Relaxed surfaces of VCr2C2 (Cmcm)

Miller indices refer to the conventional cell with roughly a = 2.8 Å, b = 9.2 Å, c = 6.9 Å. A slab's termination, or an adsorbate's site, needn't be the most stable one. Unless it was free, the lattice is the bulk crystal's, which may come from another functional.

A (130) slab with H added as an adsorbate (24 C, 24 Cr, 1 H and 12 V atoms), relaxed in RPBE with the first 30 atoms held:
61
Lattice="6.2979 0 0 0 7.1241 0 0 0 26.2389" pbc="T T F"
C 1.233 5.343 6.21
V 5.55 5.343 6.253
C 4.89 0.053 6.436
C 4.89 3.509 6.436
Cr 2.973 4.067 6.674
Cr 2.973 6.62 6.674
Cr 0.52 0.544 6.92
C 2.233 1.781 6.851
Cr 0.52 3.018 6.92
V 4.26 1.781 7.16
V 1.138 5.343 8.233
C 3.243 5.343 8.173
Cr 4.894 4.069 8.557
Cr 4.894 6.618 8.557
C 0.523 0.034 8.731
C 0.523 3.528 8.731
Cr 2.474 0.546 8.907
Cr 2.474 3.016 8.907
C 4.159 1.781 9.199
V 6.158 1.781 9.347
V 3.113 5.343 10.211
C 5.148 5.343 10.254
Cr 0.568 4.076 10.654
Cr 0.568 6.611 10.654
C 2.477 0.013 10.817
C 2.477 3.549 10.817
Cr 4.388 0.528 10.997
Cr 4.388 3.034 10.997
C 6.104 1.781 11.364
V 1.819 1.781 11.467
V 5.068 5.343 12.274
C 0.782 5.343 12.374
Cr 2.494 4.088 12.746
Cr 2.494 6.599 12.746
C 4.407 3.572 12.919
C 4.407 7.115 12.919
Cr 0.018 0.518 13.085
Cr 0.018 3.044 13.085
C 1.741 1.781 13.486
V 3.771 1.781 13.54
V 0.728 5.343 14.392
C 2.729 5.343 14.524
Cr 4.419 4.115 14.816
Cr 4.419 6.571 14.816
C 0.061 3.591 15.009
C 0.061 7.095 15.009
Cr 1.986 0.512 15.19
Cr 1.986 3.05 15.19
V 5.727 1.781 15.522
C 3.65 1.781 15.589
V 2.639 5.343 16.551
Cr 0.053 4.079 16.821
Cr 0.053 6.607 16.821
C 4.657 5.343 16.876
Cr 3.887 0.501 17.123
Cr 3.887 3.061 17.123
C 1.965 3.652 17.281
C 1.965 7.034 17.281
V 1.401 1.781 17.51
C 5.723 1.781 17.511
H 3.251 1.781 18.198

A (130) slab with H added as an adsorbate (24 C, 24 Cr, 1 H and 12 V atoms), relaxed in RPBE with the first 30 atoms held:
61
Lattice="6.2979 0 0 0 7.1241 0 0 0 26.2389" pbc="T T F"
C 1.233 5.343 6.21
V 5.55 5.343 6.253
C 4.89 0.053 6.436
C 4.89 3.509 6.436
Cr 2.973 4.067 6.674
Cr 2.973 6.62 6.674
Cr 0.52 0.544 6.92
C 2.233 1.781 6.851
Cr 0.52 3.018 6.92
V 4.26 1.781 7.16
V 1.138 5.343 8.233
C 3.243 5.343 8.173
Cr 4.894 4.069 8.557
Cr 4.894 6.618 8.557
C 0.523 0.034 8.731
C 0.523 3.528 8.731
Cr 2.474 0.546 8.907
Cr 2.474 3.016 8.907
C 4.159 1.781 9.199
V 6.158 1.781 9.347
V 3.113 5.343 10.211
C 5.148 5.343 10.254
Cr 0.568 4.076 10.654
Cr 0.568 6.611 10.654
C 2.477 0.013 10.817
C 2.477 3.549 10.817
Cr 4.388 0.528 10.997
Cr 4.388 3.034 10.997
C 6.104 1.781 11.364
V 1.819 1.781 11.467
V 5.065 5.342 12.273
C 0.782 5.354 12.372
Cr 2.497 4.091 12.745
Cr 2.499 6.6 12.747
C 4.411 3.57 12.924
C 4.411 7.114 12.925
Cr 0.023 0.511 13.084
Cr 0.017 3.037 13.089
C 1.744 1.775 13.481
V 3.777 1.78 13.539
V 0.719 5.338 14.393
C 2.727 5.337 14.519
Cr 4.411 4.101 14.832
Cr 4.413 6.579 14.837
C 0.047 3.571 15.007
C 0.057 7.109 15.001
Cr 1.98 0.524 15.179
Cr 1.968 3.061 15.164
C 3.634 1.796 15.578
V 5.752 1.772 15.647
V 2.62 5.358 16.545
Cr 0.06 4.1 16.819
Cr 0.097 6.497 16.776
C 4.643 5.397 16.874
Cr 3.857 0.487 17.064
Cr 3.861 3.105 17.065
C 1.98 3.655 17.283
C 1.969 7.065 17.306
V 1.374 1.807 17.442
C 5.566 2.147 17.676
H 5.775 1.89 18.743

A (130) slab (24 C, 24 Cr and 12 V atoms), relaxed in RPBE with the first 30 atoms held:
60
Lattice="6.2979 0 0 0 7.1241 0 0 0 26.2389" pbc="T T F"
C 1.233 5.343 6.21
V 5.55 5.343 6.253
C 4.89 0.053 6.436
C 4.89 3.509 6.436
Cr 2.973 4.067 6.674
Cr 2.973 6.62 6.674
Cr 0.52 0.544 6.92
C 2.233 1.781 6.851
Cr 0.52 3.018 6.92
V 4.26 1.781 7.16
V 1.138 5.343 8.233
C 3.243 5.343 8.173
Cr 4.894 4.069 8.557
Cr 4.894 6.618 8.557
C 0.523 0.034 8.731
C 0.523 3.528 8.731
Cr 2.474 0.546 8.907
Cr 2.474 3.016 8.907
C 4.159 1.781 9.199
V 6.158 1.781 9.347
V 3.113 5.343 10.211
C 5.148 5.343 10.254
Cr 0.568 4.076 10.654
Cr 0.568 6.611 10.654
C 2.477 0.013 10.817
C 2.477 3.549 10.817
Cr 4.388 0.528 10.997
Cr 4.388 3.034 10.997
C 6.104 1.781 11.364
V 1.819 1.781 11.467
V 5.069 5.343 12.271
C 0.784 5.343 12.374
Cr 2.498 4.089 12.744
Cr 2.498 6.598 12.744
C 4.408 3.576 12.924
C 4.408 7.11 12.924
Cr 0.02 0.513 13.086
Cr 0.02 3.049 13.086
C 1.74 1.781 13.484
V 3.774 1.781 13.528
V 0.731 5.343 14.39
C 2.729 5.343 14.54
Cr 4.414 4.108 14.833
Cr 4.414 6.578 14.833
C 0.066 3.597 15.009
C 0.066 7.089 15.009
Cr 1.991 0.507 15.184
Cr 1.991 3.055 15.184
V 5.755 1.781 15.506
C 3.645 1.781 15.565
V 2.629 5.343 16.579
Cr 0.071 4.105 16.82
Cr 0.071 6.581 16.82
C 4.656 5.343 16.885
Cr 3.916 0.507 17.066
Cr 3.916 3.055 17.066
C 2 3.616 17.304
C 2 7.07 17.304
V 1.339 1.781 17.488
C 5.653 1.781 17.529
